Relaxed point defects in TaNi6Al (P63/mmc)

Each is one defect in a periodic cell, named by the atoms that it adds and removes. Nearby atoms may have rearranged, and its site needn't be the most stable one. Unless it was free, the lattice is the bulk crystal's, which may come from another functional.

One interstitial S atom (Al8Ni48STa8), relaxed in r2SCAN with the lattice free:
65
Lattice="5.1279 -0.0006 8.2478 5.1279 0.0006 -8.2478 -5.1279 8.8798 -0.0007" pbc="T T T"
Ni 3.883 0.719 -6.177
Ni 2.566 3.011 -6.162
Ni 1.239 5.213 -6.214
Ni 0.009 7.336 -6.216
Ni 1.29 6.658 -4.154
Ni 3.841 2.222 -4.144
Ni 0.012 4.446 -4.139
Ta 2.566 4.462 -4.09
Ni -1.271 6.659 -4.141
Ta 0.017 8.865 -4.128
Al 2.566 1.473 -2.099
Ni 5.111 1.528 -2.101
Al 7.694 1.475 -2.123
Ni 1.225 3.663 -2.068
Ni 3.907 3.663 -2.068
Ni 6.363 3.691 -2.102
Al 0.001 5.925 -2.101
Al 5.13 5.925 -2.101
Ni 2.566 5.991 -2.063
Ni -1.34 8.105 -2.093
Ni 1.324 8.098 -2.094
Ni 3.807 8.098 -2.094
Ni 6.044 2.428 -0.05
Ta -0.04 8.856 -0.064
Ni 1.376 2.204 -0.023
Ni 3.755 2.204 -0.023
Ni -0.912 2.428 -0.05
Ta 2.566 4.439 -0.005
Ni 0.037 4.527 -0.027
Ni 5.095 4.527 -0.027
Ni 1.232 6.593 -0.021
Ni 3.9 6.593 -0.021
Ni -1.288 6.661 -0.029
Ni 2.566 8.481 -0.037
Ni -2.562 8.87 -0.027
S 7.694 1.503 0.563
Ni 1.339 0.764 2.034
Ni 3.792 0.764 2.034
Ni -1.235 5.212 2.034
Ni -0.005 7.335 2.032
Al -2.562 7.399 2.035
Ni 6.376 0.718 2.071
Ni 2.566 2.893 2.06
Al 0.076 3.002 2.103
Al 5.056 3.002 2.103
Ni 1.226 5.212 2.056
Ni 3.905 5.212 2.056
Al 2.566 7.316 2.1
Ni 7.694 0.004 4.1
Ni 1.285 2.212 4.113
Ni 3.847 2.212 4.113
Ni 6.418 2.221 4.104
Ni -0.009 4.446 4.109
Ta 2.566 4.442 4.093
Ni -1.287 6.657 4.094
Ni 1.275 6.658 4.107
Ni -2.562 8.872 4.097
Ta -0.013 8.864 4.12
Ni 5.149 1.527 6.147
Ni 3.897 3.69 6.146
Ni 2.566 5.982 6.154
Ni 1.343 8.104 6.155
Ta 2.566 4.478 8.185
Ni 1.291 6.661 8.219
Ta 0.043 8.855 8.184
